Relaxed structures: Pm-3m HfIr3(111) on P63mc AlN(11-20)

2 cells of HfIr3(111) on 2 of AlN(11-20), with [10-1] along [1-100]; the film is strained by +3.4% and −3.2% in the plane and +0.2% along its normal. The learned potential PET-MAD placed the film on the substrate, for up to three pairs of terminations. DFT then relaxed up to 6 Å on each side of the interface, with the rest of the substrate held and the rest of the film rigid, and the same atoms of each slab alone.

The interface (48 Al, 12 Hf, 36 Ir and 48 N atoms), relaxed in r2SCAN+rVV10:
144
Lattice="0 5.3721 0 -9.9436 0 0 0 0 44.8" pbc="T T F"
N -6.837 0.896 7.178
N -1.865 0.896 7.178
N -9.321 4.478 7.179
N -4.349 4.478 7.179
Al -5.074 0.734 7.349
Al -0.103 0.734 7.349
Al -7.559 4.64 7.346
Al -2.587 4.64 7.346
N -9.352 1.79 8.699
Al -7.456 1.804 8.661
N -4.381 1.79 8.699
Al -2.484 1.804 8.661
N -6.867 3.582 8.697
Al -4.971 3.568 8.66
N -1.895 3.582 8.697
Al 0.001 3.568 8.66
N -6.881 0.905 10.254
Al -4.981 0.891 10.273
N -1.909 0.905 10.254
Al -0.009 0.891 10.273
N -9.366 4.468 10.254
Al -7.466 4.482 10.272
N -4.394 4.468 10.254
Al -2.494 4.482 10.272
N -9.361 1.79 11.807
Al -7.466 1.794 11.809
N -4.389 1.79 11.807
Al -2.494 1.794 11.809
N -6.876 3.582 11.806
Al -4.98 3.579 11.808
N -1.904 3.582 11.806
Al -0.009 3.579 11.808
N -6.878 0.895 13.355
Al -4.98 0.895 13.355
N -1.906 0.895 13.355
Al -0.008 0.895 13.355
N -9.364 4.477 13.355
Al -7.466 4.477 13.355
N -4.392 4.477 13.355
Al -2.494 4.477 13.355
N -9.364 1.791 14.906
Al -7.466 1.791 14.906
N -4.392 1.791 14.906
Al -2.494 1.791 14.906
N -6.878 3.581 14.906
Al -4.98 3.581 14.906
N -1.906 3.581 14.906
Al -0.008 3.581 14.906
N -6.878 0.895 16.457
Al -4.98 0.895 16.457
N -1.906 0.895 16.457
Al -0.008 0.895 16.457
N -9.364 4.477 16.457
Al -7.466 4.477 16.457
N -4.392 4.477 16.457
Al -2.494 4.477 16.457
N -9.364 1.791 18.008
Al -7.466 1.791 18.008
N -4.392 1.791 18.008
Al -2.494 1.791 18.008
N -6.878 3.581 18.008
Al -4.98 3.581 18.008
N -1.906 3.581 18.008
Al -0.008 3.581 18.008
N -6.88 0.896 19.564
Al -4.981 0.908 19.563
N -1.903 0.893 19.558
Al -0.006 0.884 19.561
N -9.361 4.463 19.565
Al -7.463 4.474 19.559
N -4.391 4.49 19.552
Al -2.495 4.477 19.555
N -9.365 1.751 21.136
Al -7.464 1.784 21.122
N -4.391 1.823 21.107
Al -2.497 1.791 21.104
Al -0.011 3.544 21.096
N -6.88 3.578 21.109
Al -4.984 3.609 21.1
N -1.903 3.576 21.103
N -1.897 0.865 22.643
N -4.378 4.561 22.622
Al -0.018 0.81 22.683
N -6.854 0.873 22.665
Al -4.972 0.966 22.685
N -9.348 4.416 22.667
Al -7.466 4.473 22.665
Al -2.505 4.476 22.657
Al -0.043 3.373 24.074
N -6.842 3.513 24.106
N -1.857 3.5 24.082
Al -5.005 3.716 24.138
N -9.297 1.654 24.19
Al -7.437 1.761 24.205
Al -2.487 1.77 24.166
N -4.358 1.931 24.178
Ir -6.825 3.602 26.249
Ir -1.835 3.708 26.226
Hf -4.348 2.16 26.327
Ir -9.228 2.331 26.305
Ir -6.778 0.819 26.437
Ir -1.882 0.905 26.435
Ir -4.325 4.875 26.369
Hf -9.29 5.047 26.438
Hf -0.893 2.287 28.543
Ir -8.383 0.943 28.615
Ir -3.393 0.934 28.631
Ir -5.9 2.3 28.595
Ir -8.359 3.633 28.569
Ir -3.373 3.603 28.574
Ir -0.898 4.941 28.64
Hf -5.853 4.951 28.659
Ir -4.994 0.941 30.87
Ir -0.027 0.935 30.867
Hf -7.489 2.286 30.878
Ir -2.505 2.282 30.864
Ir -4.993 3.62 30.865
Ir -0.029 3.612 30.865
Ir -7.479 4.968 30.882
Hf -2.519 4.961 30.887
Ir -6.597 0.936 33.144
Ir -1.626 0.936 33.144
Ir -9.083 2.279 33.144
Hf -4.112 2.279 33.144
Ir -6.597 3.622 33.144
Ir -1.626 3.622 33.144
Hf -9.083 4.965 33.144
Ir -4.112 4.965 33.144
Ir -8.212 0.935 35.414
Ir -3.242 0.932 35.415
Ir -5.732 2.278 35.411
Hf -0.764 2.278 35.421
Ir -8.214 3.618 35.415
Ir -3.24 3.621 35.414
Hf -5.736 4.964 35.421
Ir -0.76 4.964 35.411
Ir -9.806 0.935 37.626
Ir -4.838 0.924 37.626
Hf -7.325 2.277 37.607
Ir -2.339 2.274 37.638
Ir -9.809 3.61 37.626
Ir -4.834 3.621 37.626
Ir -7.311 4.96 37.638
Hf -2.354 4.963 37.607

The strained slab of Pm-3m HfIr3(111) alone (12 Hf and 36 Ir atoms), relaxed in r2SCAN+rVV10:
48
Lattice="0 5.3721 0 -9.9436 0 0 0 0 25.6" pbc="T T F"
Hf -4.316 2.265 7.141
Hf -9.288 4.951 7.141
Ir -6.813 0.922 7.21
Ir -1.837 0.931 7.209
Ir -9.339 2.266 7.195
Ir -6.809 3.616 7.209
Ir -1.841 3.608 7.21
Ir -4.367 4.952 7.195
Ir -8.413 0.914 9.382
Ir -3.441 0.935 9.381
Ir -5.878 2.268 9.394
Hf -0.945 2.268 9.418
Ir -8.412 3.621 9.381
Ir -3.442 3.6 9.382
Hf -5.917 4.954 9.418
Ir -0.906 4.954 9.394
Ir -5.024 0.925 11.663
Ir -0.052 0.925 11.662
Hf -7.513 2.268 11.665
Ir -2.548 2.268 11.666
Ir -5.024 3.611 11.663
Ir -0.052 3.611 11.663
Ir -7.52 4.954 11.666
Hf -2.542 4.954 11.665
Ir -6.635 0.925 13.937
Ir -1.663 0.925 13.937
Ir -9.12 2.268 13.937
Hf -4.149 2.268 13.937
Ir -6.635 3.611 13.937
Ir -1.663 3.611 13.937
Hf -9.12 4.954 13.937
Ir -4.149 4.954 13.937
Ir -8.249 0.925 16.207
Ir -3.279 0.921 16.208
Ir -5.769 2.267 16.204
Hf -0.801 2.268 16.214
Ir -8.251 3.607 16.208
Ir -3.277 3.611 16.207
Hf -5.773 4.954 16.214
Ir -0.798 4.953 16.204
Ir -9.843 0.924 18.419
Ir -4.875 0.913 18.419
Hf -7.362 2.266 18.4
Ir -2.376 2.263 18.431
Ir -9.847 3.599 18.419
Ir -4.872 3.61 18.419
Ir -7.348 4.949 18.431
Hf -2.391 4.952 18.4
